Relaxed point defects in HfNb2C2 (Immm)

Each is one defect in a periodic cell, named by the atoms that it adds and removes. Nearby atoms may have rearranged, and its site needn't be the most stable one. Unless it was free, the lattice is the bulk crystal's, which may come from another functional.

One interstitial Cl atom (C30ClHf15Nb30), relaxed in r2SCAN with the lattice free:
76
Lattice="0 0 9.9331 -8.0679 -6.5675 -4.9665 8.0679 -6.5675 4.9665" pbc="T T T"
C -6.426 -6.57 -3.359
Nb -8.032 -6.57 -1.927
Nb -4.843 -6.57 -1.854
C -4.849 -8.756 -1.641
C -4.849 -4.384 -1.641
Hf -3.23 -8.755 -0.008
Hf -3.23 -4.384 -0.008
C -4.849 -8.756 1.625
C 1.63 -8.756 1.625
C -1.609 -8.75 1.62
C -4.849 -4.384 1.625
C -1.609 -4.39 1.62
C 1.63 -4.384 1.625
Nb -1.609 -10.925 1.827
Nb 1.617 -10.938 1.838
Nb -4.843 -6.57 1.839
Nb -1.609 -6.57 1.822
Nb 1.624 -6.57 1.839
Nb -1.609 -2.215 1.827
Nb 1.617 -2.201 1.838
Nb -8.032 -6.57 1.911
Nb 3.232 -8.769 3.113
Nb -3.226 -8.739 3.1
Nb 0.007 -8.739 3.1
Nb -3.226 -4.401 3.1
Nb 0.007 -4.401 3.1
Nb 3.232 -4.371 3.113
C -0.007 -10.946 3.314
C -6.426 -6.57 3.343
C -3.224 -6.57 3.307
C 0.005 -6.57 3.307
C 3.207 -6.57 3.343
C -0.007 -2.194 3.314
Hf 1.614 -10.88 4.959
Hf -1.609 -10.592 4.959
Hf -8.059 -6.57 4.959
Hf -4.834 -6.57 4.959
Hf -1.609 -6.57 4.959
Hf 1.615 -6.57 4.959
Hf 4.84 -6.57 4.959
Hf -1.609 -2.547 4.959
Hf 1.614 -2.26 4.959
C -0.007 -10.946 6.604
C -3.224 -6.57 6.611
C 0.005 -6.57 6.611
C 3.207 -6.57 6.574
C 6.459 -6.57 6.582
C -0.007 -2.194 6.604
Nb 3.232 -8.769 6.805
Nb -3.226 -8.739 6.817
Nb 0.007 -8.739 6.817
Nb -3.226 -4.401 6.817
Nb 0.007 -4.401 6.817
Nb 3.232 -4.371 6.805
Nb 4.813 -6.57 8.006
Nb -1.609 -10.925 8.09
Nb 1.617 -10.938 8.079
Nb -1.609 -6.57 8.096
Nb 1.624 -6.57 8.079
Nb -1.609 -2.215 8.09
Nb 1.617 -2.201 8.079
C 1.63 -8.756 8.292
C 4.856 -8.761 8.28
C -1.609 -8.75 8.297
C -1.609 -4.39 8.297
C 1.63 -4.384 8.292
C 4.856 -4.379 8.28
Hf 0.011 -8.755 9.925
Hf 3.235 -8.827 9.925
Cl 6.459 -6.57 9.925
Hf 0.011 -4.384 9.925
Hf 3.235 -4.313 9.925
C 4.856 -8.761 11.571
C 4.856 -4.379 11.571
Nb 4.813 -6.57 11.844
C 6.459 -6.57 13.269
